Relaxed structures from a DFT study of interstitial H in amorphous In-Ga oxide (In:Ga = 1:1)

They can include metastable forms and reference structures, such as a clean host or a free molecule. Learned potentials proposed many of the starting structures, and made any amorphous part.

A periodic cell (Ga36HIn36O108, charge -1), relaxed in r2SCAN:
181
Lattice="13.3057 0 0 0 13.3057 0 0 0 13.3057" pbc="T T T"
In 11.029 12.95 0.021
In 8.734 6.248 0.105
O 11.624 10.876 0.11
O 10.239 7.725 0.354
In 0.59 1.589 0.55
O 5.313 2.666 0.633
In 5.941 8.331 0.735
O 8.068 4.218 0.756
O 6.63 6.284 0.841
Ga 11.957 4.083 0.91
O 6.012 10.435 0.879
Ga 9.216 2.813 1.083
In 2.85 7.485 1.219
Ga 7.918 0.056 1.314
O 12.685 5.731 1.257
Ga 2.266 11.01 1.314
Ga 3.577 2.675 1.418
O 9.478 12.472 1.422
O 12.104 0.646 1.515
In 12.964 9.63 1.545
O 1.839 9.255 1.588
O 0.149 3.283 1.92
In 1.333 5.224 1.879
O 9.322 9.656 1.851
O 8.091 1.731 2.018
O 10.613 3.547 2.007
O 0.584 11.399 2.081
O 1.278 0.742 2.38
O 9.207 6.306 2.416
O 4.57 7.987 2.351
O 3.5 11.819 2.45
O 6.505 13.025 2.411
O 2.938 3.996 2.498
Ga 9.921 8.026 2.513
O 4.065 1.387 2.639
In 7.171 5.342 2.654
O 11.807 8.252 2.66
Ga 9.746 11.213 2.733
Ga 12.842 12.74 2.684
In 6.111 1.871 2.798
In 5.555 11.222 2.859
O 5.651 3.949 3.099
Ga 2.84 0.121 3.174
O 11.462 11.444 3.338
O 1.024 6.635 3.534
In 13.171 2.13 3.666
O 6.265 9.396 3.728
O 8.29 3.912 3.751
In 10.17 4.681 3.796
Ga 4.07 4.366 3.941
Ga 12.608 7.146 3.894
O 8.387 11.338 3.979
Ga 5.123 7.816 4.102
O 11.949 5.49 4.266
O 6.596 6.658 4.274
O 9.319 8.491 4.307
O 12.713 0.197 4.366
O 3.762 6.134 4.418
Ga 7.839 9.636 4.605
O 6.803 1.571 4.768
O 11.477 2.945 4.825
O 2.467 0.288 4.927
O 5.766 12.107 4.879
O 1.034 3.24 4.954
Ga 2.12 6.66 5.028
In 7.678 13.029 5.018
Ga 11.519 12.094 5.158
Ga 7.641 3.108 5.261
O 10.053 0.001 5.39
O 3.992 3.279 5.419
O 12.115 8.004 5.481
O 1.596 8.376 5.638
O 9.113 5.665 5.655
Ga 10.592 1.694 5.848
Ga 7.311 6.023 5.828
O 4.49 8.351 5.79
Ga 10.464 8.744 5.762
O 10.515 10.564 5.85
In 12.915 4.45 5.89
O 3.012 11.093 5.955
In 2.399 2.076 6.092
O 6.613 4.332 6.16
O 9.015 2.583 6.326
Ga 2.994 9.348 6.257
O 1.114 5.898 6.372
O 7.838 9.77 6.421
O 12.761 11.801 6.491
In 4.617 12.289 6.517
In 1.427 12.486 6.521
O 0.778 1.153 7.116
In 0.136 7.777 7.106
O 7.865 12.893 7.118
In 4.847 3.981 7.212
O 11.654 5.602 7.257
Ga 9.883 5.999 7.262
O 9.718 7.872 7.311
In 9.235 11.343 7.258
O 3.22 0.225 7.388
O 6.879 6.898 7.417
O 11.215 2.026 7.597
O 3.799 5.728 7.669
In 4.712 7.531 7.824
O 3.099 3.018 8.023
O 0.186 3.886 7.977
Ga 7.688 8.717 7.963
O 2.957 8.804 8.074
Ga 12.98 2.093 8.177
O 12.251 9.148 8.243
O 1.154 11.079 8.184
Ga 12.529 11.056 8.261
In 9.392 2.781 8.373
O 5.589 11.914 8.36
O 5.877 9.09 8.467
In 2.081 4.88 8.57
O 9.098 4.916 8.61
O 10.821 11.802 8.593
Ga 6.914 13.299 8.679
O 5.445 1.239 8.758
O 0.563 6.529 8.897
O 8.831 10.033 8.881
O 5.984 4.201 9.02
Ga 12.349 5.398 8.968
In 3.373 1.222 9.199
O 7.83 1.737 9.165
Ga 2.106 9.974 9.244
In 10.436 8.494 9.293
In 7.255 5.796 9.44
Ga 5.285 10.51 9.464
O 8.204 7.73 9.655
O 12.973 1.373 9.848
Ga 6.196 2.576 9.786
O 11.032 6.545 9.846
O 3.547 10.707 10.157
O 7.744 12.675 10.23
O 12.141 4.149 10.315
In 9.629 11.513 10.344
O 12.965 11.603 10.266
O 2.842 6.507 10.379
O 5.749 7.023 10.435
O 9.855 2.785 10.464
O 1.789 3.784 10.477
Ga 1.203 7.274 10.53
O 1.065 9.076 10.492
O 2.256 13.284 10.535
Ga 0.411 13.206 10.682
In 10.058 4.884 10.815
O 4.223 2.251 10.904
Ga 7.006 8.348 10.962
O 10.771 9.614 11.034
O 6.211 10.014 10.972
In 8.542 1.132 11.322
In 11.564 1.932 11.323
O 10.414 13.289 11.293
O 6.823 2.517 11.549
Ga 0.33 4.349 11.502
O 8.01 5.329 11.45
Ga 4.288 6.587 11.489
Ga 3.171 11.955 11.522
O 0.17 6.217 11.618
In 12.782 10.119 11.652
Ga 3.108 3.502 11.802
O 4.839 12.571 11.958
O 4.511 4.803 12.069
O 8.711 11.145 12.222
O 13 0.438 12.317
In 6.66 11.449 12.418
In 5.316 1.198 12.451
O 12.717 3.169 12.694
O 7.717 8.265 12.66
In 6.42 4.293 12.784
O 10.644 5.174 12.81
H 1.997 5.537 12.754
O 7.214 0.185 12.914
O 1.813 4.604 12.939
O 4.245 7.804 12.853
O 2.076 11.454 12.852
O 9.883 1.772 13.021
In 12.016 6.866 12.98
O 13.083 8.619 13.028
In 9.718 9.622 13.04
O 2.624 2.171 13.218

A periodic cell (Ga36HIn36O108, charge -1), relaxed in HSE06:
181
Lattice="13.3057 0 0 0 13.3057 0 0 0 13.3057" pbc="T T T"
In 11.047 12.937 0.022
In 8.707 6.268 0.081
O 11.626 10.871 0.091
O 10.218 7.745 0.388
In 0.6 1.562 0.568
O 5.305 2.639 0.605
O 8.044 4.234 0.73
In 5.941 8.327 0.73
O 6.645 6.311 0.867
O 6.017 10.422 0.891
Ga 12.024 4.019 0.987
Ga 9.203 2.839 1.051
O 12.7 5.69 1.234
In 2.87 7.501 1.223
Ga 7.92 0.073 1.288
Ga 2.266 11.028 1.331
Ga 3.588 2.67 1.426
O 9.477 12.485 1.409
O 12.12 0.614 1.503
O 1.847 9.264 1.544
In 12.986 9.602 1.526
In 1.371 5.262 1.855
O 9.331 9.683 1.854
O 8.072 1.752 1.974
O 0.178 3.245 1.955
O 10.589 3.576 1.983
O 0.568 11.371 2.092
O 1.284 0.714 2.39
O 9.202 6.318 2.43
O 4.577 8.009 2.354
O 6.502 13.03 2.373
O 2.937 3.996 2.495
Ga 9.921 8.04 2.494
O 3.499 11.815 2.484
In 7.159 5.346 2.649
O 4.071 1.392 2.657
O 11.814 8.256 2.654
Ga 9.741 11.238 2.734
Ga 12.838 12.722 2.696
In 6.117 1.866 2.797
In 5.564 11.242 2.863
O 5.644 3.941 3.088
Ga 2.849 0.126 3.199
O 11.443 11.467 3.358
O 1.005 6.655 3.515
In 13.227 2.105 3.708
O 8.289 3.937 3.747
In 10.152 4.725 3.769
O 6.257 9.431 3.757
Ga 4.065 4.368 3.938
Ga 12.595 7.148 3.9
O 8.39 11.359 3.99
Ga 5.13 7.838 4.099
O 11.931 5.494 4.259
O 6.578 6.657 4.272
O 9.321 8.517 4.296
O 12.72 0.193 4.366
O 3.737 6.131 4.419
Ga 7.846 9.655 4.609
O 6.856 1.574 4.742
O 11.512 2.939 4.806
O 2.441 0.31 4.943
O 5.77 12.149 4.882
O 1.04 3.223 5.006
Ga 2.095 6.675 5.006
In 7.695 13.035 5.043
Ga 11.519 12.105 5.175
Ga 7.658 3.122 5.258
O 10.068 0.021 5.396
O 3.984 3.298 5.43
O 12.099 7.999 5.484
O 1.592 8.39 5.64
O 9.098 5.676 5.665
Ga 10.611 1.714 5.832
Ga 7.302 6.023 5.822
O 4.471 8.359 5.778
Ga 10.453 8.746 5.758
In 12.906 4.447 5.879
O 10.525 10.566 5.871
O 3.018 11.11 5.978
In 2.421 2.078 6.127
O 6.602 4.331 6.143
O 9.04 2.605 6.314
O 1.052 5.933 6.325
Ga 2.982 9.363 6.256
O 7.854 9.753 6.426
O 12.772 11.823 6.503
In 4.634 12.278 6.527
In 1.442 12.5 6.55
In 0.134 7.779 7.091
O 7.883 12.859 7.12
O 0.827 1.152 7.182
In 4.833 4.028 7.199
O 11.622 5.512 7.251
Ga 9.876 5.99 7.274
O 9.73 7.862 7.306
In 9.245 11.318 7.28
O 3.268 0.243 7.389
O 6.852 6.895 7.407
O 11.241 2.043 7.58
O 3.777 5.743 7.704
In 4.7 7.545 7.79
O 3.133 3.023 8.047
O 0.219 3.891 7.987
Ga 7.678 8.71 7.97
O 2.966 8.823 8.07
Ga 12.994 2.103 8.193
O 12.266 9.141 8.239
O 1.156 11.078 8.19
Ga 12.537 11.05 8.257
O 5.612 11.887 8.349
In 9.426 2.786 8.358
O 5.869 9.078 8.473
In 2.095 4.858 8.637
O 9.067 4.903 8.607
O 10.826 11.77 8.612
Ga 6.937 13.273 8.68
O 5.468 1.18 8.856
Ga 12.357 5.379 8.949
O 0.565 6.518 8.886
O 8.841 10.011 8.886
O 5.984 4.187 8.995
O 7.86 1.737 9.107
In 3.394 1.222 9.213
In 10.443 8.491 9.275
Ga 2.103 9.973 9.252
In 7.227 5.796 9.432
Ga 5.276 10.5 9.466
O 8.178 7.719 9.642
Ga 6.267 2.57 9.737
O 11.005 6.529 9.767
O 12.944 1.368 9.857
O 3.543 10.713 10.16
O 7.809 12.688 10.206
O 12.132 4.155 10.316
O 12.986 11.596 10.284
O 9.864 2.779 10.45
O 2.812 6.484 10.423
O 5.73 7.017 10.438
In 9.639 11.499 10.356
O 1.767 3.781 10.507
Ga 1.178 7.262 10.529
O 1.064 9.065 10.491
O 2.254 13.277 10.521
Ga 0.409 13.213 10.687
In 10.033 4.893 10.777
O 4.176 2.231 10.943
Ga 6.989 8.341 10.953
O 10.768 9.594 11.025
O 6.209 10.015 10.97
In 8.563 1.121 11.311
In 11.558 1.939 11.341
O 10.42 13.272 11.321
O 7.965 5.308 11.421
O 6.83 2.496 11.513
Ga 0.303 4.359 11.518
Ga 4.282 6.572 11.498
Ga 3.178 11.968 11.524
O 0.129 6.223 11.614
In 12.762 10.096 11.633
Ga 3.089 3.489 11.828
O 4.854 12.562 11.958
O 4.51 4.791 12.079
O 8.691 11.099 12.203
O 13.009 0.462 12.317
In 5.335 1.189 12.414
In 6.653 11.425 12.439
O 7.699 8.245 12.645
O 12.695 3.179 12.715
In 6.421 4.265 12.748
O 10.565 5.262 12.74
H 1.983 5.544 12.736
O 7.226 0.166 12.884
O 1.8 4.619 12.937
O 4.252 7.789 12.862
O 2.114 11.505 12.884
O 9.875 1.792 13.002
In 11.981 6.845 13.002
O 13.035 8.604 13.017
In 9.738 9.633 13.053
O 2.59 2.189 13.256

A periodic cell (Ga36HIn36O108, charge -1), relaxed in r2SCAN:
181
Lattice="13.3057 0 0 0 13.3057 0 0 0 13.3057" pbc="T T T"
O 2.446 2.588 0.005
In 10.992 12.898 0.002
In 8.751 6.204 0.104
O 11.604 10.847 0.078
O 10.244 7.68 0.343
O 2.405 5.651 0.545
In 0.541 1.59 0.555
O 5.261 2.707 0.558
O 8.052 4.173 0.731
In 2.9 7.592 0.839
In 6.03 8.317 0.767
Ga 11.871 4.075 0.887
O 6.684 6.274 0.85
O 6.034 10.424 0.864
Ga 9.182 2.761 1.076
Ga 7.89 0.006 1.327
O 12.642 5.684 1.3
Ga 2.252 10.953 1.319
O 9.455 12.44 1.425
O 12.076 0.587 1.483
Ga 3.587 2.804 1.456
In 12.916 9.607 1.51
O 1.815 9.18 1.562
O 9.317 9.605 1.825
O 0.033 3.204 1.945
O 8.036 1.698 1.999
O 10.561 3.506 2.003
In 1.212 5.028 2.058
O 0.577 11.335 2.084
O 4.516 7.921 2.249
O 1.258 0.693 2.336
O 9.223 6.251 2.414
O 4.065 1.32 2.471
Ga 9.924 7.978 2.5
O 3.476 11.772 2.458
O 6.512 12.982 2.467
In 7.166 5.281 2.64
Ga 12.84 12.7 2.648
O 2.823 3.84 2.744
O 11.806 8.222 2.655
Ga 9.73 11.16 2.715
In 6.077 1.832 2.809
In 5.531 11.176 2.846
Ga 2.833 0.118 3.139
O 5.586 3.912 3.051
O 11.449 11.406 3.304
O 1.055 6.655 3.431
O 6.268 9.32 3.635
In 13.16 2.078 3.718
O 8.27 3.866 3.754
In 10.17 4.639 3.805
Ga 12.623 7.114 3.882
Ga 4.068 4.348 4.013
Ga 5.07 7.756 4.014
O 8.372 11.283 3.962
O 11.985 5.439 4.231
O 6.563 6.609 4.234
O 12.715 0.141 4.338
O 9.323 8.447 4.289
O 3.756 6.133 4.399
Ga 7.822 9.571 4.567
O 6.777 1.539 4.773
O 11.454 2.907 4.822
O 2.451 0.335 4.89
O 5.731 12.039 4.871
O 1.011 3.23 4.972
Ga 2.109 6.7 4.969
In 7.632 12.976 4.976
Ga 11.508 12.055 5.126
Ga 7.63 3.071 5.277
O 10.045 13.266 5.394
O 4.016 3.242 5.475
O 12.132 7.943 5.483
O 9.098 5.629 5.63
O 1.575 8.412 5.562
O 4.472 8.37 5.701
Ga 10.487 8.706 5.74
Ga 7.293 5.998 5.794
O 10.512 10.526 5.81
Ga 10.583 1.655 5.855
In 12.923 4.454 5.919
O 2.983 11.128 5.921
In 2.39 2.095 6.135
O 6.596 4.309 6.152
Ga 2.983 9.374 6.176
O 9.01 2.547 6.334
O 1.088 5.947 6.296
O 7.819 9.74 6.376
O 12.747 11.796 6.463
In 4.597 12.294 6.51
In 1.405 12.504 6.49
O 0.759 1.154 7.106
In 0.19 7.801 7.134
O 7.81 12.843 7.082
Ga 9.868 5.971 7.238
In 9.228 11.33 7.201
In 4.839 3.97 7.257
O 11.616 5.513 7.263
O 9.715 7.84 7.277
O 3.223 0.273 7.364
O 6.872 6.89 7.374
O 11.24 2.017 7.592
O 3.802 5.736 7.592
In 4.688 7.545 7.746
Ga 7.668 8.711 7.93
O 0.266 3.904 7.987
O 2.928 8.824 7.987
O 3.083 3.058 8.122
Ga 13.005 2.136 8.183
O 12.203 9.177 8.168
O 1.138 11.127 8.182
Ga 12.507 11.072 8.235
In 9.435 2.77 8.372
O 5.85 9.095 8.4
O 5.529 11.916 8.372
O 9.082 4.893 8.596
O 10.789 11.819 8.553
In 2.108 5.008 8.658
Ga 6.9 13.256 8.665
O 5.454 1.229 8.789
O 8.815 10.033 8.829
O 0.572 6.563 8.914
O 6.001 4.182 9.029
Ga 12.365 5.49 8.968
O 7.874 1.687 9.118
In 3.381 1.21 9.215
In 10.423 8.491 9.247
Ga 2.057 9.944 9.197
In 7.262 5.801 9.393
Ga 5.249 10.474 9.441
O 8.205 7.735 9.618
Ga 6.296 2.552 9.736
O 10.998 6.551 9.84
O 13.014 1.412 9.859
O 3.515 10.635 10.148
O 12.077 4.124 10.208
O 2.9 6.508 10.223
O 12.899 11.63 10.248
O 7.719 12.653 10.23
O 5.772 7.01 10.346
In 9.614 11.49 10.308
O 0.933 9.056 10.353
O 9.839 2.761 10.48
O 2.255 13.237 10.529
O 1.799 3.912 10.68
Ga 0.411 13.198 10.662
In 10.041 4.875 10.785
Ga 6.999 8.321 10.946
O 6.226 9.996 10.922
O 4.147 2.163 10.98
Ga 1.404 7.352 10.954
O 10.734 9.608 10.993
In 8.542 1.091 11.318
In 11.549 1.886 11.317
O 10.409 13.265 11.268
Ga 0.186 4.333 11.405
O 8.007 5.321 11.433
Ga 4.309 6.564 11.394
O 6.827 2.477 11.519
Ga 3.168 11.897 11.507
O 0.123 6.141 11.61
In 12.751 10.085 11.58
Ga 3.184 3.517 11.821
O 4.832 12.533 11.95
O 4.558 4.791 11.959
O 8.723 11.144 12.215
O 13.001 0.445 12.299
H 2.064 7.879 12.329
In 5.336 1.162 12.446
In 6.663 11.418 12.38
O 7.757 8.257 12.627
O 12.718 3.196 12.681
In 6.431 4.279 12.738
O 4.491 7.807 12.723
O 10.644 5.117 12.798
O 7.201 0.153 12.923
O 2.094 11.405 12.858
O 9.874 1.727 13.021
In 12.032 6.818 13.003
O 13.013 8.61 12.995
In 9.701 9.572 13.002

A periodic cell (Ga36HIn36O108, charge -1), relaxed in HSE06:
181
Lattice="13.3057 0 0 0 13.3057 0 0 0 13.3057" pbc="T T T"
O 2.425 2.609 0.034
In 10.997 12.884 0.007
In 8.735 6.206 0.096
O 11.599 10.842 0.062
O 10.226 7.678 0.335
O 5.251 2.664 0.537
O 2.374 5.712 0.539
In 0.538 1.592 0.562
O 8.03 4.18 0.715
In 6.035 8.313 0.764
Ga 11.865 4.066 0.88
O 6.709 6.303 0.886
In 2.92 7.613 0.892
O 6.04 10.409 0.881
Ga 9.164 2.77 1.058
Ga 7.881 0.016 1.299
O 12.636 5.669 1.28
Ga 2.248 10.977 1.333
O 9.443 12.444 1.41
O 12.079 0.571 1.465
Ga 3.595 2.79 1.462
In 12.93 9.598 1.495
O 1.817 9.203 1.559
O 9.332 9.616 1.82
O 0.026 3.202 1.945
O 8.015 1.705 1.97
O 10.54 3.52 1.98
In 1.206 5.032 2.029
O 0.556 11.332 2.076
O 1.253 0.692 2.334
O 4.533 7.943 2.266
O 9.229 6.26 2.42
O 6.476 12.989 2.4
O 4.054 1.345 2.526
Ga 9.924 7.987 2.497
O 3.471 11.782 2.486
In 7.156 5.285 2.645
O 11.81 8.224 2.639
O 2.833 3.876 2.713
Ga 9.722 11.175 2.709
Ga 12.825 12.697 2.651
In 6.077 1.816 2.815
In 5.535 11.197 2.854
O 5.584 3.9 3.048
Ga 2.82 0.127 3.159
O 11.43 11.427 3.316
O 1.043 6.667 3.391
In 13.158 2.079 3.714
O 6.257 9.357 3.674
O 8.27 3.887 3.751
In 10.163 4.657 3.782
Ga 12.614 7.111 3.872
Ga 4.064 4.355 4.003
Ga 5.082 7.774 4.024
O 8.369 11.304 3.962
O 11.969 5.443 4.22
O 6.554 6.609 4.236
O 12.693 0.158 4.324
O 9.323 8.474 4.283
O 3.746 6.139 4.397
Ga 7.826 9.595 4.577
O 6.828 1.536 4.751
O 11.451 2.912 4.793
O 2.414 0.339 4.903
Ga 2.092 6.713 4.929
O 5.753 12.086 4.872
O 0.99 3.189 4.998
In 7.669 12.984 5.014
Ga 11.502 12.07 5.134
Ga 7.639 3.084 5.274
O 10.044 13.287 5.385
O 3.984 3.276 5.485
O 12.121 7.946 5.467
O 9.079 5.63 5.637
O 1.579 8.415 5.566
O 4.46 8.375 5.702
Ga 10.482 8.71 5.738
Ga 10.584 1.675 5.834
Ga 7.282 5.992 5.795
O 10.517 10.533 5.827
In 12.915 4.446 5.902
O 3 11.135 5.942
In 2.394 2.09 6.149
O 6.571 4.305 6.133
O 1.036 5.96 6.212
Ga 2.973 9.381 6.184
O 9.019 2.565 6.329
O 7.832 9.725 6.389
O 12.755 11.822 6.464
In 4.622 12.279 6.516
In 1.423 12.504 6.516
In 0.18 7.782 7.105
O 7.84 12.812 7.096
O 0.818 1.136 7.179
O 11.582 5.434 7.247
Ga 9.856 5.959 7.242
In 9.239 11.296 7.231
In 4.814 4.011 7.251
O 9.729 7.828 7.272
O 3.279 0.284 7.356
O 6.852 6.881 7.37
O 11.258 2.021 7.566
O 3.783 5.752 7.655
In 4.685 7.554 7.716
Ga 7.665 8.696 7.941
O 0.283 3.895 7.978
O 2.95 8.838 7.99
O 3.107 3.062 8.142
Ga 13.014 2.135 8.186
O 12.212 9.163 8.154
O 1.137 11.095 8.168
Ga 12.514 11.058 8.218
In 9.47 2.775 8.36
O 5.851 9.069 8.424
O 5.56 11.881 8.357
O 9.063 4.88 8.596
O 10.798 11.784 8.571
In 2.103 5.004 8.721
Ga 6.923 13.228 8.67
O 0.563 6.536 8.841
O 8.828 10.004 8.84
O 5.482 1.173 8.874
Ga 12.363 5.476 8.931
O 6.013 4.168 9.003
O 7.91 1.686 9.078
In 3.4 1.21 9.212
In 10.437 8.483 9.232
Ga 2.052 9.927 9.205
In 7.251 5.795 9.4
Ga 5.243 10.461 9.444
O 8.185 7.719 9.612
Ga 6.359 2.546 9.688
O 10.979 6.535 9.786
O 12.987 1.405 9.859
O 3.51 10.639 10.143
O 12.084 4.147 10.205
O 7.783 12.659 10.208
O 2.866 6.509 10.306
In 9.626 11.474 10.32
O 12.932 11.625 10.255
O 5.773 6.983 10.384
O 0.936 9.044 10.368
O 9.864 2.753 10.465
O 2.259 13.229 10.505
O 1.79 3.927 10.709
Ga 0.416 13.207 10.661
In 10.042 4.874 10.77
Ga 6.99 8.313 10.943
O 6.219 9.992 10.926
O 4.098 2.128 11.011
O 10.734 9.592 10.983
Ga 1.43 7.394 11.085
In 8.562 1.081 11.307
In 11.553 1.879 11.329
O 10.419 13.248 11.296
Ga 0.172 4.364 11.41
O 8.006 5.299 11.426
Ga 4.311 6.544 11.43
O 6.832 2.459 11.485
Ga 3.175 11.906 11.501
O 0.113 6.173 11.616
In 12.733 10.078 11.562
Ga 3.174 3.497 11.837
O 4.848 12.516 11.943
O 4.559 4.767 11.985
O 8.704 11.103 12.197
O 13.019 0.47 12.297
In 5.351 1.145 12.405
H 2.086 7.997 12.4
In 6.655 11.391 12.402
O 7.746 8.247 12.619
O 12.706 3.209 12.676
In 6.437 4.233 12.71
O 10.628 5.138 12.775
O 4.488 7.787 12.757
O 7.211 0.136 12.887
O 2.134 11.444 12.882
O 9.859 1.741 13.005
In 12.013 6.82 13.014
O 12.985 8.612 12.985
In 9.704 9.568 13.003

A periodic cell (Ga36HIn36O108, charge -1), relaxed in r2SCAN:
181
Lattice="13.3057 0 0 0 13.3057 0 0 0 13.3057" pbc="T T T"
O 13.106 8.794 0.025
In 10.968 13.059 0.034
In 8.78 6.21 0.118
O 11.505 10.977 0.065
O 10.25 7.731 0.29
In 0.653 1.619 0.483
H 1.371 8.983 0.575
O 5.348 2.666 0.675
In 6.021 8.353 0.732
O 8.075 4.199 0.777
Ga 11.932 4.064 0.895
O 6.696 6.306 0.856
O 6.095 10.45 0.875
Ga 9.205 2.791 1.131
O 2.187 9.169 1.109
In 3.095 7.239 1.201
Ga 2.244 11.017 1.222
Ga 7.86 0.064 1.315
O 12.713 5.683 1.308
Ga 3.594 2.622 1.421
O 9.432 12.499 1.439
O 12.162 0.611 1.53
In 1.409 5.147 1.676
In 12.327 9.891 1.709
O 9.419 9.645 1.836
O 0.144 3.197 1.899
O 10.624 3.508 2.042
O 8.083 1.715 2.07
O 0.606 11.156 2.133
O 1.368 0.521 2.21
O 9.202 6.276 2.422
O 4.664 7.964 2.362
O 3.498 11.72 2.404
O 2.922 3.917 2.504
O 6.513 13.009 2.485
Ga 9.837 7.993 2.595
Ga 13.092 12.737 2.593
O 4.09 1.341 2.652
In 7.166 5.34 2.671
O 11.711 8.147 2.673
Ga 9.663 11.242 2.735
In 6.109 1.888 2.816
In 5.56 11.187 2.85
Ga 2.897 0.047 3.15
O 5.644 3.961 3.112
O 11.45 11.32 3.235
O 1.045 6.616 3.461
In 12.973 2.118 3.619
O 8.27 3.893 3.773
In 10.156 4.639 3.839
Ga 12.628 7.063 3.845
O 6.26 9.385 3.759
Ga 4.048 4.355 3.929
O 8.351 11.322 4.005
Ga 5.137 7.784 4.142
O 12.753 0.107 4.276
O 11.957 5.422 4.265
O 6.626 6.652 4.303
O 3.765 6.133 4.385
O 9.265 8.471 4.351
Ga 7.808 9.63 4.664
O 6.752 1.568 4.798
O 11.381 2.892 4.845
O 2.469 0.227 4.888
O 0.94 3.137 4.906
O 5.714 12.067 4.886
Ga 2.104 6.639 4.975
In 7.596 13.013 5.014
Ga 11.561 12.046 5.088
Ga 7.617 3.092 5.285
O 3.951 3.274 5.406
O 12.121 7.96 5.43
O 10.091 13.243 5.379
O 1.6 8.337 5.645
O 9.13 5.635 5.681
O 4.505 8.313 5.832
Ga 10.488 8.721 5.758
O 10.518 10.543 5.8
Ga 10.53 1.637 5.898
In 12.923 4.412 5.887
Ga 7.326 6.01 5.862
In 2.362 2.037 6.03
O 3.002 11.043 5.977
O 6.598 4.328 6.169
O 1.131 5.847 6.337
Ga 2.999 9.296 6.289
O 8.957 2.517 6.367
O 12.784 11.716 6.43
O 7.827 9.802 6.463
In 4.587 12.261 6.535
In 1.426 12.446 6.506
O 0.729 1.11 7.046
In 0.113 7.708 7.079
O 7.862 12.891 7.114
In 4.83 3.952 7.207
O 11.698 5.637 7.25
In 9.266 11.357 7.232
Ga 9.915 6.006 7.281
O 9.729 7.876 7.306
O 3.187 0.214 7.371
O 6.899 6.899 7.438
O 11.177 2.002 7.623
O 3.799 5.706 7.661
In 4.709 7.5 7.906
O 3.061 2.992 7.973
O 0.154 3.85 7.958
Ga 7.697 8.724 7.985
Ga 12.966 2.053 8.137
O 2.95 8.791 8.111
O 12.256 9.12 8.209
Ga 12.535 11.022 8.236
O 1.141 11.082 8.215
In 9.361 2.788 8.406
O 5.568 11.918 8.373
In 2.074 4.859 8.546
O 5.877 9.09 8.481
O 9.112 4.913 8.602
O 10.854 11.811 8.567
O 5.429 1.248 8.732
Ga 6.903 13.304 8.681
O 0.579 6.508 8.901
O 8.874 10.049 8.883
O 5.993 4.197 9.01
Ga 12.37 5.37 8.976
In 3.351 1.237 9.176
O 7.81 1.735 9.208
In 10.457 8.498 9.3
Ga 2.069 9.95 9.274
In 7.29 5.778 9.442
Ga 5.254 10.506 9.466
O 8.218 7.743 9.659
O 12.98 1.344 9.806
Ga 6.137 2.578 9.81
O 11.026 6.531 9.799
O 3.517 10.701 10.167
O 7.718 12.665 10.238
O 2.895 6.583 10.33
In 9.657 11.542 10.333
O 12.948 11.576 10.3
O 1.793 3.867 10.442
O 12.194 4.182 10.374
O 5.759 7.004 10.385
O 9.856 2.818 10.491
Ga 1.228 7.252 10.54
O 2.235 13.299 10.501
O 1.042 9.063 10.556
Ga 0.392 13.185 10.677
O 4.201 2.301 10.867
In 10.12 4.906 10.86
Ga 6.983 8.347 10.936
O 6.178 10.008 10.978
O 10.809 9.6 11.056
O 10.394 0.031 11.265
In 8.51 1.147 11.332
In 11.596 1.962 11.265
O 8.049 5.328 11.463
Ga 4.309 6.549 11.466
Ga 3.127 11.977 11.496
O 6.784 2.508 11.565
Ga 0.402 4.416 11.617
O 0.153 6.308 11.681
In 12.804 10.143 11.742
Ga 3.064 3.554 11.832
O 4.79 12.574 11.969
O 4.542 4.793 12.075
O 8.705 11.18 12.2
O 12.987 0.462 12.297
In 6.65 11.491 12.366
In 5.199 1.223 12.463
O 7.736 8.283 12.623
O 12.657 3.148 12.696
In 6.438 4.274 12.794
O 4.376 7.74 12.845
O 1.954 11.526 12.794
O 7.148 0.204 12.929
O 10.688 5.181 12.87
O 1.763 4.389 12.957
In 9.614 9.579 12.964
O 9.835 1.737 13.065
In 12.099 6.943 13.124
O 2.773 1.977 13.202
